Relaxed structures: In0.5625Ga0.4375As/Al0.625Ga0.375As0.125Sb0.875 on InP(001)

Each layer is strained to the substrate's lattice, and an alloy is one quasirandom cell.

A superlattice of the two layers (Al15As28Ga20In13Sb20), relaxed in r2SCAN:
96
Lattice="8.3226 0 0 0 8.3226 0 0 0 36.518" pbc="T T T"
In 8.297 8.296 0.749
Ga 4.182 4.187 0.773
In 8.304 4.178 0.76
In 4.181 8.306 0.758
As 2.172 4.245 2.19
As 6.154 4.164 2.265
As 2.075 8.228 2.315
As 6.241 0.007 2.391
In 2.092 2.124 3.732
Ga 6.222 2.136 3.712
Ga 2.095 6.187 3.688
Ga 6.225 6.197 3.694
As 8.319 6.141 5.05
As 4.162 6.155 5.074
As 4.272 2.173 5.195
As 8.206 2.181 5.169
Ga 4.196 4.203 6.583
Ga 8.283 4.201 6.576
In 4.197 8.287 6.605
In 8.277 8.286 6.603
As 2.08 4.169 7.9
As 6.239 4.267 8.019
As 2.086 0.009 8.111
As 6.225 8.219 8.23
In 6.223 2.14 9.6
In 2.105 2.152 9.594
In 2.102 6.186 9.587
Ga 6.227 6.183 9.587
As 8.216 6.219 11.011
As 0.004 2.086 11.137
As 4.274 6.132 11.099
As 4.164 2.195 11.225
Ga 4.208 4.205 12.645
In 8.288 4.196 12.649
In 4.201 8.286 12.635
In 8.277 8.273 12.643
As 2.183 4.28 14.049
As 6.15 4.166 14.178
As 2.082 8.2 14.167
As 6.233 0 14.297
In 2.097 2.12 15.542
Ga 6.217 2.125 15.606
Ga 2.105 6.194 15.585
Ga 6.223 6.201 15.606
As 8.239 2.138 17.026
As 0.005 6.178 16.957
As 4.161 6.209 17.004
As 4.236 2.112 17.068
Al 8.306 8.304 18.24
Ga 4.176 8.306 18.325
Ga 4.171 4.175 18.47
Al 8.311 4.175 18.454
Sb 2.063 0 19.843
As 2.073 4.167 19.851
As 6.25 4.175 19.873
Sb 6.26 8.302 19.878
Al 2.08 2.192 21.334
Al 6.244 2.189 21.339
Ga 2.078 6.151 21.338
Al 6.242 6.128 21.362
Sb 4.16 2.106 22.949
Sb 4.148 6.213 22.948
Sb 0.002 2.108 22.952
Sb 0.011 6.211 22.952
Al 0.007 8.319 24.542
Al 4.153 8.319 24.541
Al 0.009 4.161 24.584
Al 4.152 4.161 24.581
Sb 2.08 0 26.18
Sb 2.081 4.158 26.185
Sb 6.241 4.166 26.164
Sb 6.242 8.315 26.162
Ga 2.081 2.09 27.771
Al 6.248 2.091 27.764
Ga 2.079 6.229 27.767
Ga 6.244 6.228 27.762
Sb 4.161 6.212 29.348
Sb 0.01 2.119 29.366
Sb 4.157 2.11 29.355
Sb 0 6.204 29.356
Al 0.006 8.32 30.895
Ga 4.155 8.32 30.865
Al 0.009 4.163 31.047
Ga 4.153 4.162 31.005
As 6.232 4.148 32.411
As 2.093 4.167 32.44
Sb 6.213 0.011 32.454
Sb 2.111 8.32 32.473
Al 2.117 2.208 33.947
Al 6.209 2.206 33.943
Ga 2.116 6.134 33.947
Al 6.212 6.115 33.889
Sb 8.306 6.215 35.441
Sb 0.002 2.097 35.484
Sb 4.163 2.196 35.606
Sb 4.185 6.135 35.557
